Relaxed point defects in Ca2Pd9As3 (C2/c)

Each is one defect in a periodic cell, named by the atoms that it adds and removes. Nearby atoms may have rearranged, and its site needn't be the most stable one. Unless it was free, the lattice is the bulk crystal's, which may come from another functional.

One interstitial Mn atom (As18Ca12MnPd54, net moment 4.6 μB), relaxed in r2SCAN with the lattice free:
85
Lattice="-4.4281 0.026 9.0082 6.7567 11.6658 0.03 -18.2061 -23.3623 -18.0887" pbc="T T T"
Ca -14.839 -18.584 -15.749
Pd -13.934 -14.222 -15.668
Pd -16.939 -20.158 -14.34
Pd -12.551 -12.224 -14.273
Pd -14.759 -16.255 -13.767
As -19.272 -21.479 -13.627
Pd -12.446 -14.853 -13.184
Pd -10.4 -10.929 -12.873
Pd -8.047 -7.264 -12.793
Ca -12.572 -12.278 -11.353
Ca -10.484 -8.328 -11.352
Pd -16.182 -16.995 -11.268
Pd -14.703 -14.564 -11.319
Pd -6.513 -5.355 -11.321
Pd -8.01 -7.284 -9.829
Pd -5.589 -3.172 -9.755
Pd -14.776 -11.071 -9.679
Pd -19.301 -18.795 -9.533
Pd -10.413 -10.865 -9.502
Pd -16.77 -14.916 -9.273
As -17.097 -17.589 -9.08
As -14.665 -13.488 -9.1
As -12.581 -9.69 -9.134
As -7.918 -9.592 -8.942
As -3.503 -2.041 -8.911
Pd -7.783 -4.672 -8.736
Pd -12.531 -12.355 -8.43
Pd -10.247 -8.298 -8.353
Pd -16.904 -16.549 -6.864
Pd -15.509 -14.086 -6.866
Pd -11.74 -10.18 -6.871
Ca -7.891 -7.097 -6.862
Ca -14.733 -11.012 -6.807
Pd -8.889 -10.264 -6.811
Ca -5.782 -3.239 -6.822
Pd -3.556 -1.046 -6.656
Pd -10.244 -8.284 -5.284
Pd -7.876 -4.546 -5.153
Pd -12.636 -12.254 -4.977
As -14.696 -13.636 -4.592
As -12.488 -9.582 -4.62
As -10.149 -5.889 -4.575
As -5.742 -5.707 -4.53
As -1.233 1.973 -4.537
As -3.338 -2.097 -4.41
Pd -3.523 0.709 -4.269
Pd -8.007 -7.089 -3.989
Pd -5.645 -3.206 -3.879
Mn -4.795 -0.937 -2.445
Pd -14.088 -13.071 -2.264
Pd -12.598 -10.287 -2.265
Ca -10.071 -8.412 -2.337
Ca -7.911 -4.581 -2.268
Ca -1.06 -0.52 -2.272
Pd -0.366 2.464 -2.251
Pd 0.998 4.874 -2.243
Pd -2.938 -2.521 -1.847
Pd -5.623 -3.198 -0.796
Pd -3.434 0.688 -0.687
Pd -1.135 4.58 -0.287
As -10.054 -5.807 -0.07
As 1.209 6.04 -0.067
As -1.239 1.827 -0.043
Pd -5.813 -0.544 0.182
As -3.569 -1.736 0.345
Pd 1.11 3.181 0.401
Pd 3.409 7.251 0.423
Pd -10.181 -8.415 0.542
Pd -1.228 -0.584 0.639
Pd -7.853 -4.424 0.655
Pd -9.339 -6.335 2.236
Ca -5.536 -3.187 2.218
Ca -3.51 0.744 2.245
Pd -1.145 2.845 2.199
Pd 0.359 5.349 2.151
Pd -7.867 -4.402 3.698
Pd -5.619 -0.637 3.918
Pd -3.428 3.242 4.162
As 1.197 5.865 4.457
As 3.313 9.855 4.547
Pd -1.045 4.516 4.554
Pd -3.351 0.624 5.094
Pd 1.153 8.443 5.172
Ca -1.054 6.592 6.542
Pd -1.956 2.552 6.661
